Relaxed structures from a DFT study of Ge on Mo's site at the 1/2⟨111⟩ edge dislocation in Mo (Im-3m)

They can include metastable forms and reference structures, such as a clean host or a free molecule. Learned potentials proposed many of the starting structures, and made any amorphous part.

The defect in the dipole's cell (GeMo608), relaxed in PBEsol with the first 429 atoms held:
609
Lattice="39.4671 0 0 0.48 30.9928 -2.5555 0 0 7.6665" pbc="T T T"
Mo 0.737 15.525 -1.279
Mo 19.166 15.548 -1.276
Mo 3.352 15.666 -1.283
Mo 16.553 15.688 -1.271
Mo 5.978 15.79 -1.285
Mo 13.926 15.808 -1.269
Mo 8.623 15.868 -1.281
Mo 11.278 15.875 -1.274
Mo 19.305 20.083 -1.265
Mo 3.249 20.169 -1.292
Mo 16.651 20.191 -1.264
Mo 5.921 20.255 -1.288
Mo 8.605 20.305 -1.281
Mo 11.294 20.31 -1.274
Mo 13.979 20.27 -1.267
Mo 19.516 24.539 -1.283
Mo 3.116 24.606 -1.279
Mo 16.776 24.633 -1.279
Mo 5.853 24.684 -1.278
Mo 8.585 24.732 -1.278
Mo 11.314 24.739 -1.277
Mo 14.043 24.704 -1.277
Mo 39.632 28.833 -1.274
Mo 19.711 28.874 -1.284
Mo 2.982 28.958 -1.275
Mo 16.897 29.002 -1.282
Mo 5.782 29.067 -1.276
Mo 8.563 29.141 -1.276
Mo 14.105 29.103 -1.283
Mo 11.332 29.156 -1.281
Mo 7.921 9.15 -0.061
Mo 0.536 0.027 -0.001
Mo 17.433 0.123 -0.001
Mo 3.369 0.162 -0.002
Mo 6.193 0.287 -0.003
Mo 14.602 0.259 -0.001
Mo 8.998 0.365 -0.001
Mo 11.792 0.355 -0.001
Mo 26 4.092 0.002
Mo 28.751 4.053 -0.001
Mo 31.499 4.063 -0.003
Mo 34.255 4.121 -0.004
Mo 23.237 4.174 0.003
Mo 37.024 4.211 -0.005
Mo 0.342 4.321 -0.009
Mo 20.457 4.281 0.006
Mo 3.151 4.448 -0.015
Mo 17.654 4.41 0.012
Mo 6.005 4.602 -0.018
Mo 14.806 4.567 0.015
Mo 11.882 4.737 0
Mo 8.942 4.756 -0.001
Mo 26.061 8.509 -0.007
Mo 28.769 8.474 -0.003
Mo 31.477 8.481 0.001
Mo 34.185 8.527 0.005
Mo 23.36 8.578 -0.009
Mo 36.887 8.604 0.007
Mo 20.668 8.673 -0.008
Mo 39.581 8.703 0.005
Mo 2.783 8.817 0
Mo 17.996 8.785 -0.003
Mo 15.368 8.926 0.015
Mo 5.402 8.957 -0.021
Mo 10.372 9.237 0.008
Mo 23.472 13.054 -0.015
Mo 20.845 13.179 -0.012
Mo 39.395 13.207 0.009
Mo 2.541 13.349 0.006
Mo 18.233 13.32 -0.008
Mo 5.145 13.5 0.004
Mo 15.631 13.474 -0.004
Mo 7.76 13.626 0.002
Mo 13.021 13.609 -0.001
Mo 10.391 13.67 0
Mo 2.426 17.883 -0.013
Mo 18.353 17.864 0.012
Mo 5.066 17.995 -0.012
Mo 15.719 17.981 0.014
Mo 7.724 18.072 -0.007
Mo 10.396 18.096 0.002
Mo 13.065 18.064 0.01
Mo 2.286 22.367 -0.008
Mo 15.813 22.448 0.007
Mo 18.508 22.36 0.006
Mo 4.986 22.452 -0.007
Mo 7.693 22.509 -0.004
Mo 10.401 22.529 0.001
Mo 13.109 22.507 0.004
Mo 2.124 26.756 0.004
Mo 18.688 26.756 -0.007
Mo 4.898 26.854 0.002
Mo 7.657 26.924 0.001
Mo 10.407 26.95 0
Mo 13.156 26.926 -0.003
Mo 15.914 26.857 -0.004
Mo 24.531 30.783 -0.001
Mo 21.696 30.924 -0.001
Mo 38.594 30.931 -0.001
Mo 12.836 9.119 0.058
Mo 4.847 6.682 1.25
Mo 7.726 6.818 1.226
Mo 30.587 1.847 1.276
Mo 25.041 1.926 1.281
Mo 27.819 1.855 1.279
Mo 33.362 1.905 1.274
Mo 22.242 2.038 1.281
Mo 36.157 2.006 1.274
Mo 38.969 2.127 1.272
Mo 19.421 2.17 1.283
Mo 2.33 2.26 1.269
Mo 16.58 2.319 1.285
Mo 5.179 2.408 1.269
Mo 8.033 2.543 1.271
Mo 13.721 2.477 1.281
Mo 10.875 2.571 1.279
Mo 25.12 6.316 1.276
Mo 27.85 6.268 1.276
Mo 30.578 6.262 1.276
Mo 33.309 6.298 1.277
Mo 22.385 6.396 1.278
Mo 36.044 6.367 1.277
Mo 19.643 6.496 1.283
Mo 38.785 6.46 1.275
Mo 2.066 6.567 1.267
Mo 16.886 6.612 1.296
Mo 14.068 6.742 1.31
Mo 11.056 6.852 1.3
Mo 27.882 10.699 1.27
Mo 30.571 10.69 1.277
Mo 33.258 10.725 1.284
Mo 22.534 10.842 1.262
Mo 25.2 10.752 1.264
Mo 35.934 10.801 1.29
Mo 38.594 10.906 1.29
Mo 1.764 11.03 1.288
Mo 19.887 10.957 1.265
Mo 17.268 11.093 1.27
Mo 4.369 11.178 1.281
Mo 14.681 11.264 1.281
Mo 6.945 11.353 1.271
Mo 12.107 11.42 1.286
Mo 9.524 11.462 1.274
Mo 20.036 15.499 1.276
Mo 1.608 15.573 1.275
Mo 17.425 15.642 1.284
Mo 4.225 15.71 1.271
Mo 6.857 15.822 1.271
Mo 14.804 15.772 1.287
Mo 9.509 15.879 1.276
Mo 12.163 15.86 1.284
Mo 4.138 20.201 1.263
Mo 14.872 20.248 1.29
Mo 17.538 20.157 1.291
Mo 6.814 20.276 1.27
Mo 9.502 20.311 1.276
Mo 12.19 20.302 1.284
Mo 4.029 24.635 1.277
Mo 17.689 24.604 1.276
Mo 6.765 24.704 1.276
Mo 9.495 24.739 1.278
Mo 12.223 24.732 1.278
Mo 14.953 24.684 1.278
Mo 20.653 28.828 1.27
Mo 1.106 28.876 1.282
Mo 3.917 28.997 1.28
Mo 17.833 28.961 1.272
Mo 6.712 29.097 1.28
Mo 12.255 29.145 1.275
Mo 15.033 29.074 1.272
Mo 9.486 29.154 1.278
Mo 37.95 4.246 2.55
Mo 1.275 4.361 2.545
Mo 4.096 4.495 2.539
Mo 6.971 4.659 2.537
Mo 26.964 8.493 2.55
Mo 21.564 8.639 2.547
Mo 24.26 8.552 2.547
Mo 6.254 9.014 2.521
Mo 8.748 9.203 2.507
Mo 21.718 13.135 2.542
Mo 19.102 13.271 2.546
Mo 3.303 17.923 2.542
Mo 5.95 18.025 2.544
Mo 3.185 22.398 2.547
Mo 5.887 22.475 2.549
Mo 19.617 26.718 2.547
Mo 1.48 0.072 2.554
Mo 18.378 0.075 2.554
Mo 4.312 0.206 2.554
Mo 15.544 0.216 2.554
Mo 7.13 0.321 2.553
Mo 12.727 0.331 2.556
Mo 9.93 0.373 2.554
Mo 24.16 4.143 2.558
Mo 26.917 4.074 2.557
Mo 29.666 4.051 2.554
Mo 32.417 4.078 2.552
Mo 35.176 4.148 2.552
Mo 21.386 4.243 2.561
Mo 18.592 4.365 2.566
Mo 15.761 4.51 2.57
Mo 12.871 4.684 2.567
Mo 9.923 4.78 2.555
Mo 29.671 8.472 2.554
Mo 32.38 8.492 2.558
Mo 35.087 8.55 2.561
Mo 37.787 8.635 2.562
Mo 1.008 8.739 2.56
Mo 18.882 8.746 2.551
Mo 3.665 8.86 2.552
Mo 16.235 8.876 2.562
Mo 13.665 9.045 2.599
Mo 11.18 9.222 2.593
Mo 37.646 13.12 2.566
Mo 0.801 13.253 2.564
Mo 3.409 13.399 2.561
Mo 16.498 13.422 2.551
Mo 6.015 13.547 2.559
Mo 13.892 13.569 2.553
Mo 8.635 13.652 2.557
Mo 11.269 13.661 2.556
Mo 19.227 17.82 2.566
Mo 16.6 17.945 2.569
Mo 13.952 18.041 2.567
Mo 8.614 18.086 2.55
Mo 11.287 18.092 2.56
Mo 19.405 22.326 2.561
Mo 16.712 22.421 2.562
Mo 8.596 22.52 2.553
Mo 11.304 22.526 2.557
Mo 14.012 22.491 2.56
Mo 3.05 26.791 2.558
Mo 16.837 26.826 2.55
Mo 5.819 26.882 2.557
Mo 8.574 26.938 2.556
Mo 11.323 26.948 2.554
Mo 14.074 26.907 2.552
Mo 36.706 30.841 2.555
Mo 22.642 30.876 2.555
Mo 39.539 30.976 2.555
Mo 28.742 1.844 3.833
Mo 25.969 1.896 3.836
Mo 31.511 1.86 3.83
Mo 34.292 1.935 3.829
Mo 23.177 1.997 3.836
Mo 37.092 2.045 3.829
Mo 20.364 2.124 3.837
Mo 0.443 2.17 3.827
Mo 3.277 2.308 3.824
Mo 17.53 2.267 3.84
Mo 14.674 2.425 3.839
Mo 6.132 2.458 3.825
Mo 8.98 2.568 3.826
Mo 11.822 2.555 3.837
Mo 26.031 6.296 3.831
Mo 28.759 6.262 3.831
Mo 31.488 6.269 3.831
Mo 34.22 6.318 3.832
Mo 23.297 6.366 3.832
Mo 36.957 6.397 3.832
Mo 0.233 6.494 3.828
Mo 20.558 6.461 3.835
Mo 2.987 6.605 3.816
Mo 17.809 6.572 3.845
Mo 5.788 6.724 3.801
Mo 8.73 6.847 3.791
Mo 26.093 10.73 3.821
Mo 28.778 10.691 3.827
Mo 31.467 10.697 3.834
Mo 34.152 10.747 3.842
Mo 23.421 10.809 3.817
Mo 36.823 10.834 3.845
Mo 20.767 10.916 3.819
Mo 39.476 10.945 3.845
Mo 18.138 11.045 3.824
Mo 2.636 11.076 3.842
Mo 5.231 11.236 3.833
Mo 15.54 11.203 3.832
Mo 7.805 11.399 3.826
Mo 12.967 11.376 3.841
Mo 10.387 11.468 3.835
Mo 20.905 15.451 3.829
Mo 2.48 15.62 3.828
Mo 18.296 15.595 3.837
Mo 15.679 15.732 3.841
Mo 5.101 15.752 3.825
Mo 7.739 15.848 3.828
Mo 13.045 15.837 3.841
Mo 10.394 15.881 3.835
Mo 2.362 20.134 3.819
Mo 18.423 20.121 3.846
Mo 5.028 20.23 3.821
Mo 15.762 20.221 3.846
Mo 7.709 20.293 3.827
Mo 10.398 20.313 3.834
Mo 13.085 20.288 3.841
Mo 2.202 24.575 3.833
Mo 18.602 24.572 3.83
Mo 4.942 24.661 3.832
Mo 7.675 24.72 3.832
Mo 10.405 24.741 3.833
Mo 13.133 24.72 3.833
Mo 15.864 24.66 3.832
Mo 21.598 28.781 3.825
Mo 2.045 28.918 3.836
Mo 18.771 28.919 3.827
Mo 4.851 29.034 3.835
Mo 15.964 29.04 3.828
Mo 7.638 29.122 3.835
Mo 13.179 29.128 3.829
Mo 10.409 29.159 3.832
Mo 15.018 6.695 3.86
Mo 12.106 6.833 3.881
Mo 19.324 0.027 5.11
Mo 2.425 0.117 5.11
Mo 5.254 0.248 5.109
Mo 16.488 0.17 5.109
Mo 8.065 0.348 5.109
Mo 13.663 0.298 5.111
Mo 10.86 0.369 5.109
Mo 25.081 4.116 5.113
Mo 27.834 4.061 5.111
Mo 30.582 4.054 5.108
Mo 33.335 4.097 5.107
Mo 22.313 4.207 5.115
Mo 36.099 4.179 5.106
Mo 19.526 4.322 5.119
Mo 38.878 4.283 5.103
Mo 2.211 4.403 5.099
Mo 5.047 4.546 5.093
Mo 16.71 4.458 5.126
Mo 13.843 4.626 5.127
Mo 7.948 4.712 5.099
Mo 10.895 4.772 5.108
Mo 25.16 8.528 5.103
Mo 27.866 8.482 5.106
Mo 30.574 8.474 5.11
Mo 33.283 8.508 5.114
Mo 22.462 8.607 5.102
Mo 35.988 8.576 5.117
Mo 19.774 8.708 5.104
Mo 38.685 8.668 5.117
Mo 1.898 8.776 5.114
Mo 17.114 8.829 5.112
Mo 4.54 8.907 5.101
Mo 14.512 8.981 5.139
Mo 7.095 9.082 5.061
Mo 9.574 9.234 5.087
Mo 22.594 13.093 5.096
Mo 19.972 13.224 5.099
Mo 38.521 13.163 5.121
Mo 1.672 13.3 5.119
Mo 4.277 13.45 5.115
Mo 17.365 13.37 5.104
Mo 14.762 13.523 5.107
Mo 6.886 13.59 5.114
Mo 12.146 13.64 5.111
Mo 9.513 13.667 5.112
Mo 1.55 17.84 5.099
Mo 20.099 17.774 5.12
Mo 17.478 17.906 5.124
Mo 4.184 17.96 5.098
Mo 14.837 18.013 5.123
Mo 6.836 18.051 5.101
Mo 9.504 18.094 5.109
Mo 12.177 18.081 5.118
Mo 4.085 22.426 5.103
Mo 17.611 22.392 5.118
Mo 6.79 22.494 5.105
Mo 9.499 22.527 5.11
Mo 12.207 22.519 5.113
Mo 14.913 22.471 5.117
Mo 1.196 26.72 5.116
Mo 20.548 26.677 5.101
Mo 3.974 26.824 5.113
Mo 17.761 26.792 5.105
Mo 6.739 26.905 5.112
Mo 9.491 26.947 5.111
Mo 12.239 26.94 5.108
Mo 14.993 26.884 5.107
Mo 23.587 30.829 5.11
Mo 37.65 30.886 5.111
Mo 20.75 30.972 5.11
Mo 12.011 9.179 5.168
Mo 6.746 6.771 6.35
Mo 29.665 1.842 6.388
Mo 26.895 1.872 6.391
Mo 32.435 1.88 6.385
Mo 24.11 1.959 6.391
Mo 35.223 1.969 6.385
Mo 21.304 2.08 6.392
Mo 38.03 2.085 6.383
Mo 1.385 2.214 6.382
Mo 18.477 2.218 6.394
Mo 4.227 2.357 6.38
Mo 15.628 2.372 6.396
Mo 7.084 2.505 6.384
Mo 12.77 2.521 6.391
Mo 9.927 2.575 6.386
Mo 24.209 6.34 6.387
Mo 26.94 6.28 6.386
Mo 29.668 6.26 6.387
Mo 32.398 6.281 6.387
Mo 35.132 6.341 6.387
Mo 21.472 6.427 6.389
Mo 37.871 6.428 6.387
Mo 1.149 6.53 6.381
Mo 18.727 6.533 6.397
Mo 3.913 6.644 6.367
Mo 15.956 6.653 6.412
Mo 13.098 6.794 6.433
Mo 9.837 6.851 6.375
Mo 26.987 10.712 6.378
Mo 29.674 10.688 6.385
Mo 32.363 10.709 6.392
Mo 24.31 10.779 6.374
Mo 35.044 10.772 6.399
Mo 21.649 10.878 6.373
Mo 37.71 10.868 6.401
Mo 0.888 10.987 6.401
Mo 19.011 11 6.377
Mo 3.505 11.125 6.396
Mo 16.403 11.146 6.383
Mo 6.089 11.297 6.385
Mo 13.826 11.325 6.396
Mo 8.665 11.438 6.381
Mo 11.248 11.452 6.396
Mo 21.775 15.403 6.383
Mo 29.687 19.527 -1.288
Mo 27.114 19.64 -1.296
Mo 32.263 19.608 -1.274
Mo 24.543 19.808 -1.283
Mo 34.851 19.757 -1.272
Mo 37.44 19.926 -1.286
Mo 21.938 19.954 -1.271
Mo 0.6 20.057 -1.29
Mo 31.268 24.097 -1.272
Mo 27.918 24.184 -1.313
Mo 25.046 24.307 -1.312
Mo 22.262 24.427 -1.292
Mo 37.08 24.398 -1.261
Mo 39.839 24.511 -1.273
Mo 28.25 28.445 -1.283
Mo 31.087 28.424 -1.274
Mo 33.931 28.532 -1.273
Mo 25.395 28.58 -1.285
Mo 22.542 28.733 -1.286
Mo 36.79 28.69 -1.272
Mo 34.265 24.268 -1.239
Mo 28.936 21.793 -0.085
Mo 26.438 21.971 -0.056
Mo 28.785 12.912 -0.006
Mo 31.456 12.914 0.002
Mo 26.118 12.959 -0.014
Mo 34.121 12.976 0.01
Mo 36.768 13.078 0.011
Mo 28.807 17.348 -0.006
Mo 31.44 17.345 0.001
Mo 26.187 17.442 -0.002
Mo 34.052 17.46 -0.004
Mo 23.579 17.583 0.001
Mo 36.665 17.599 -0.005
Mo 20.973 17.729 0.007
Mo 39.272 17.749 -0.01
Mo 23.85 22.128 -0.014
Mo 36.412 22.141 0.007
Mo 21.192 22.252 0.003
Mo 39.066 22.265 -0.003
Mo 30.133 26.205 -0.005
Mo 27.187 26.331 -0.009
Mo 33.063 26.317 0.011
Mo 24.306 26.494 -0.018
Mo 35.965 26.5 0.014
Mo 21.48 26.635 -0.012
Mo 38.796 26.641 0.009
Mo 30.143 30.626 -0.001
Mo 27.347 30.671 -0.002
Mo 32.939 30.675 0.001
Mo 35.758 30.792 0
Mo 31.36 21.778 0.058
Mo 33.834 21.972 0.059
Mo 28.98 24.143 1.246
Mo 25.997 24.265 1.243
Mo 27.907 15.14 1.271
Mo 30.564 15.129 1.277
Mo 25.27 15.234 1.267
Mo 33.217 15.173 1.282
Mo 35.846 15.291 1.284
Mo 22.649 15.359 1.271
Mo 38.464 15.428 1.28
Mo 30.554 19.532 1.279
Mo 27.975 19.596 1.256
Mo 33.138 19.641 1.291
Mo 25.403 19.747 1.269
Mo 35.709 19.819 1.277
Mo 22.812 19.909 1.281
Mo 20.187 20.042 1.288
Mo 38.312 19.972 1.268
Mo 1.479 20.097 1.264
Mo 32.312 24.17 1.32
Mo 35.213 24.318 1.306
Mo 23.186 24.387 1.256
Mo 38.003 24.436 1.291
Mo 1.287 24.543 1.279
Mo 20.43 24.502 1.271
Mo 29.198 28.427 1.275
Mo 32.03 28.45 1.282
Mo 26.351 28.528 1.274
Mo 34.884 28.585 1.282
Mo 23.492 28.682 1.269
Mo 37.739 28.74 1.283
Mo 27.007 12.939 2.543
Mo 24.353 13.021 2.541
Mo 37.533 17.651 2.55
Mo 0.678 17.794 2.545
Mo 29.721 21.768 2.543
Mo 27.261 21.891 2.469
Mo 24.719 22.08 2.536
Mo 0.494 22.3 2.547
Mo 25.262 26.438 2.54
Mo 22.416 26.59 2.54
Mo 29.676 12.904 2.553
Mo 32.347 12.931 2.56
Mo 35.008 13.003 2.567
Mo 29.681 17.331 2.551
Mo 27.064 17.41 2.553
Mo 32.314 17.375 2.556
Mo 24.448 17.533 2.555
Mo 34.929 17.498 2.552
Mo 21.843 17.681 2.561
Mo 32.155 21.833 2.643
Mo 34.673 22.039 2.588
Mo 22.082 22.214 2.552
Mo 37.289 22.187 2.56
Mo 31.114 26.221 2.563
Mo 28.186 26.266 2.552
Mo 34.049 26.39 2.568
Mo 36.914 26.552 2.569
Mo 39.73 26.682 2.562
Mo 28.283 30.646 2.554
Mo 31.076 30.632 2.555
Mo 25.472 30.742 2.554
Mo 33.878 30.711 2.557
Mo 28.793 15.13 3.826
Mo 31.449 15.134 3.834
Mo 26.147 15.198 3.823
Mo 34.093 15.214 3.84
Mo 23.52 15.315 3.825
Mo 36.721 15.334 3.838
Mo 39.335 15.477 3.834
Mo 31.424 19.549 3.839
Mo 28.845 19.567 3.822
Mo 26.26 19.689 3.819
Mo 33.996 19.697 3.842
Mo 23.679 19.86 3.834
Mo 36.573 19.876 3.83
Mo 21.063 19.999 3.842
Mo 39.188 20.015 3.821
Mo 26.971 24.213 3.783
Mo 24.112 24.349 3.807
Mo 21.346 24.466 3.822
Mo 38.923 24.475 3.84
Mo 30.142 28.415 3.833
Mo 27.301 28.483 3.828
Mo 32.98 28.484 3.837
Mo 24.442 28.631 3.825
Mo 35.838 28.639 3.839
Mo 38.685 28.786 3.838
Mo 30.105 24.1 3.866
Mo 33.315 24.221 3.867
Mo 36.155 24.357 3.858
Mo 28.079 21.852 5.024
Mo 27.894 12.922 5.102
Mo 30.567 12.908 5.11
Mo 25.236 12.991 5.096
Mo 33.236 12.95 5.119
Mo 35.888 13.042 5.123
Mo 30.561 17.329 5.108
Mo 27.928 17.364 5.107
Mo 33.191 17.404 5.111
Mo 25.316 17.487 5.109
Mo 35.798 17.55 5.108
Mo 22.71 17.632 5.114
Mo 38.403 17.701 5.103
Ge 30.544 21.753 5.144
Mo 25.57 22.024 5.075
Mo 35.549 22.087 5.129
Mo 22.962 22.173 5.106
Mo 38.183 22.227 5.108
Mo 1.385 22.335 5.105
Mo 20.303 22.289 5.114
Mo 29.158 26.226 5.115
Mo 32.097 26.262 5.118
Mo 26.222 26.383 5.09
Mo 35.008 26.445 5.127
Mo 23.359 26.543 5.094
Mo 37.858 26.598 5.122
Mo 29.214 30.63 5.11
Mo 32.006 30.648 5.112
Mo 26.411 30.703 5.11
Mo 34.816 30.749 5.111
Mo 33.016 21.915 5.185
Mo 29.678 15.123 6.385
Mo 27.029 15.172 6.379
Mo 32.333 15.153 6.393
Mo 34.973 15.247 6.395
Mo 24.394 15.271 6.379
Mo 37.593 15.382 6.392
